Relaxed structures: Fm-3m Ag(111) on C2/c LaNbO4(110)

14 cells of Ag(111) on 3 of LaNbO4(110), with [2-1-1] along [1-1-2]; the film is strained by +1.3% and −3.1% in the plane and +0.8% along its normal. The learned potential PET-MAD placed the film on the substrate, for up to three pairs of terminations. DFT then relaxed up to 6 Å on each side of the interface, with the rest of the substrate held and the rest of the film rigid, and the same atoms of each slab alone.

The interface (Ag70La24Nb24O96), relaxed in r2SCAN+rVV10:
214
Lattice="-7.5848 6.3679 0 -7.9931 -6.3679 0 0 0 44.8" pbc="T T F"
O -11.475 0.055 6.981
O -6.282 0.055 6.981
O -1.09 0.055 6.981
La -13.037 -1.843 7.305
La -7.844 -1.843 7.305
La -2.652 -1.843 7.305
O -7.003 -4.028 7.617
O -9.396 2.34 7.617
O -4.203 2.34 7.617
O -9.538 -3.375 7.907
O -4.345 -3.375 7.907
O -6.737 2.993 7.907
Nb -8.115 -5.416 8.244
Nb -10.507 0.952 8.244
Nb -5.315 0.952 8.244
O -14.363 -0.371 8.56
O -9.17 -0.371 8.56
O -3.977 -0.371 8.56
O -11.857 -1.847 9.214
O -6.665 -1.846 9.214
O -9.057 4.521 9.214
Nb -10.641 -3.285 9.428
Nb -5.449 -3.285 9.428
Nb -7.841 3.083 9.428
O -9.178 -5.236 9.832
O -11.57 1.132 9.832
O -6.377 1.132 9.832
O -6.517 -4.54 10.38
O -8.909 1.827 10.38
O -3.716 1.827 10.38
O -9.461 -2.556 10.657
O -4.268 -2.556 10.657
O -6.661 3.812 10.657
La -13.27 -0.455 10.779
La -8.078 -0.455 10.779
La -2.885 -0.455 10.779
La -8.271 -4.162 12.057
O -12.044 -2.099 12.134
O -6.851 -2.099 12.134
La -10.663 2.206 12.057
La -5.47 2.206 12.057
O -9.243 4.269 12.134
O -14.925 -0.103 12.564
O -9.732 -0.103 12.564
O -4.54 -0.103 12.564
O -12.329 0.564 12.886
O -7.136 0.564 12.886
O -1.943 0.564 12.886
Nb -10.867 -1.409 13.387
Nb -5.674 -1.409 13.387
Nb -8.066 4.959 13.387
O -9.69 -2.82 13.626
O -4.497 -2.82 13.626
O -6.889 3.548 13.626
O -7.055 -4.227 14.182
O -9.447 2.141 14.182
O -4.255 2.141 14.182
Nb -13.463 0.73 14.421
Nb -8.271 0.73 14.421
Nb -3.078 0.73 14.421
O -12.001 -1.243 14.922
O -6.809 -1.243 14.922
O -1.616 -1.243 14.922
O -14.598 -0.576 15.244
O -9.405 -0.576 15.244
O -4.213 -0.576 15.244
O -12.286 1.42 15.674
O -7.094 1.42 15.674
O -1.901 1.42 15.674
La -8.475 -2.885 15.751
La -10.867 3.483 15.751
La -5.674 3.483 15.751
La -11.071 -0.205 17.046
La -5.878 -0.205 17.046
La -0.686 -0.205 17.046
O -7.259 -4.51 17.123
O -9.652 1.858 17.123
O -4.459 1.858 17.123
O -10.14 -2.515 17.553
O -4.948 -2.514 17.553
O -7.34 3.853 17.553
O -12.737 -1.848 17.876
O -7.544 -1.847 17.876
O -2.352 -1.847 17.876
Nb -6.082 -3.82 18.377
Nb -8.475 2.548 18.377
Nb -3.282 2.548 18.377
O -12.49 1.137 18.615
O -7.298 1.137 18.615
O -2.105 1.137 18.615
O -15.048 -0.271 19.172
O -9.856 -0.271 19.172
O -4.663 -0.271 19.172
Nb -8.679 -1.682 19.41
Nb -3.486 -1.682 19.41
Nb -5.878 4.686 19.41
O -7.217 -3.654 19.912
O -9.609 2.714 19.912
O -4.417 2.714 19.912
O -9.813 -2.987 20.234
O -4.621 -2.987 20.234
O -7.013 3.381 20.234
O -12.694 -0.992 20.664
O -7.502 -0.992 20.664
O -2.309 -0.992 20.664
La -8.884 -5.294 20.755
La -11.277 1.074 20.751
La -6.087 1.076 20.754
La -11.468 -2.627 22.024
La -6.275 -2.627 22.025
La -8.668 3.745 22.024
O -10.112 -0.539 22.174
O -4.92 -0.533 22.184
O -7.311 5.832 22.181
O -13.031 1.436 22.426
O -7.845 1.445 22.41
O -2.638 1.441 22.438
O -7.983 -4.197 22.95
O -10.378 2.169 22.946
O -5.178 2.169 22.962
Nb -14.093 0.2 23.394
Nb -8.903 0.207 23.381
Nb -3.717 0.211 23.395
O -12.963 -1.299 23.594
O -7.758 -1.277 23.582
O -2.575 -1.279 23.598
O -10.335 -2.745 24.252
O -5.141 -2.743 24.261
O -7.531 3.634 24.256
Nb -11.42 2.268 24.546
Nb -9.02 -4.092 24.552
Nb -6.221 2.29 24.564
O -7.665 -5.985 24.893
O -10.052 0.37 24.885
O -4.857 0.388 24.903
O -12.607 0.907 25.111
O -7.414 0.935 25.118
O -2.213 0.929 25.157
La -11.667 -1.258 25.494
La -6.484 -1.242 25.495
La -8.882 5.114 25.502
O -8.056 -3.214 25.865
O -10.449 3.106 25.879
O -5.281 3.13 25.923
Ag -8.151 -2.992 28.219
Ag -4.662 1.568 28.164
Ag -10.201 2.491 28.167
Ag -9.177 -0.255 28.31
Ag -14.698 0.63 28.251
Ag -1.908 1.089 28.301
Ag -7.449 1.998 28.311
Ag -5.7 4.284 28.267
Ag -5.387 -3.437 28.372
Ag -10.902 -2.538 28.449
Ag -3.652 -1.14 28.36
Ag -11.948 0.21 28.429
Ag -6.403 -0.688 28.535
Ag -8.441 4.746 28.536
Ag -8.343 -4.58 30.636
Ag -5.873 2.688 30.644
Ag -3.811 -2.772 30.678
Ag -6.599 -2.344 30.733
Ag -9.333 -1.861 30.695
Ag -12.127 -1.416 30.733
Ag -2.09 -0.477 30.743
Ag -4.844 -0.005 30.723
Ag -7.643 0.437 30.739
Ag -10.392 0.902 30.669
Ag -13.171 1.333 30.713
Ag -3.119 2.218 30.695
Ag -8.653 3.111 30.718
Ag -6.87 5.428 30.719
Ag -6.808 -3.93 33.06
Ag -9.575 -3.475 33.06
Ag -5.066 -1.655 33.06
Ag -7.833 -1.201 33.06
Ag -10.6 -0.746 33.06
Ag -13.367 -0.291 33.06
Ag -0.557 0.164 33.06
Ag -3.324 0.619 33.06
Ag -6.091 1.074 33.06
Ag -8.858 1.529 33.06
Ag -11.625 1.983 33.06
Ag -4.349 3.348 33.06
Ag -7.116 3.803 33.06
Ag -9.883 4.258 33.06
Ag -7.016 -5.56 35.422
Ag -5.274 -3.286 35.422
Ag -8.041 -2.831 35.422
Ag -10.808 -2.377 35.422
Ag -3.532 -1.012 35.422
Ag -6.299 -0.557 35.422
Ag -9.066 -0.102 35.422
Ag -11.833 0.353 35.422
Ag -1.79 1.262 35.422
Ag -4.557 1.717 35.422
Ag -7.324 2.172 35.422
Ag -10.091 2.627 35.422
Ag -5.582 4.446 35.422
Ag -8.349 4.901 35.422
Ag -8.256 -4.465 37.807
Ag -3.747 -2.646 37.807
Ag -6.514 -2.191 37.807
Ag -9.281 -1.736 37.807
Ag -12.048 -1.282 37.807
Ag -2.005 -0.372 37.807
Ag -4.772 0.083 37.807
Ag -7.539 0.538 37.807
Ag -10.306 0.993 37.807
Ag -13.074 1.447 37.807
Ag -3.03 2.357 37.807
Ag -5.797 2.812 37.807
Ag -8.564 3.267 37.807
Ag -6.822 5.541 37.807

The strained slab of Fm-3m Ag(111) alone (Ag70), relaxed in r2SCAN+rVV10:
70
Lattice="-7.5848 6.3679 0 -7.9931 -6.3679 0 0 0 23.04" pbc="T T F"
Ag -5.329 -3.408 6.774
Ag -8.097 -2.953 6.776
Ag -10.863 -2.496 6.772
Ag -3.588 -1.134 6.775
Ag -6.354 -0.678 6.776
Ag -9.121 -0.223 6.774
Ag -11.889 0.232 6.773
Ag -14.657 0.686 6.773
Ag -1.847 1.14 6.775
Ag -4.612 1.598 6.774
Ag -7.379 2.052 6.776
Ag -10.146 2.505 6.776
Ag -5.638 4.326 6.774
Ag -8.404 4.779 6.774
Ag -8.306 -4.583 9.157
Ag -3.796 -2.762 9.156
Ag -6.561 -2.308 9.158
Ag -9.33 -1.854 9.157
Ag -12.098 -1.398 9.156
Ag -2.054 -0.49 9.157
Ag -4.82 -0.032 9.155
Ag -7.589 0.421 9.158
Ag -10.357 0.875 9.158
Ag -13.123 1.331 9.157
Ag -3.08 2.241 9.156
Ag -5.847 2.695 9.159
Ag -8.614 3.15 9.156
Ag -6.871 5.424 9.157
Ag -6.772 -3.935 11.521
Ag -9.539 -3.48 11.521
Ag -5.03 -1.661 11.521
Ag -7.797 -1.206 11.521
Ag -10.564 -0.751 11.521
Ag -13.332 -0.296 11.521
Ag -0.521 0.159 11.521
Ag -3.288 0.614 11.521
Ag -6.055 1.068 11.521
Ag -8.822 1.523 11.521
Ag -11.59 1.978 11.521
Ag -4.313 3.343 11.521
Ag -7.081 3.797 11.521
Ag -9.848 4.252 11.521
Ag -5.238 -3.292 13.882
Ag -8.005 -2.837 13.882
Ag -10.772 -2.382 13.882
Ag -3.496 -1.017 13.882
Ag -6.263 -0.562 13.882
Ag -9.03 -0.108 13.882
Ag -11.797 0.347 13.882
Ag -14.565 0.802 13.882
Ag -1.754 1.257 13.882
Ag -4.521 1.712 13.882
Ag -7.288 2.167 13.882
Ag -10.056 2.622 13.882
Ag -5.546 4.441 13.882
Ag -8.313 4.896 13.882
Ag -8.22 -4.471 16.267
Ag -3.711 -2.651 16.267
Ag -6.478 -2.197 16.267
Ag -9.245 -1.742 16.267
Ag -12.012 -1.287 16.267
Ag -1.969 -0.377 16.267
Ag -4.736 0.078 16.267
Ag -7.503 0.532 16.267
Ag -10.271 0.987 16.267
Ag -13.038 1.442 16.267
Ag -2.994 2.352 16.267
Ag -5.761 2.807 16.267
Ag -8.529 3.262 16.267
Ag -6.787 5.536 16.267
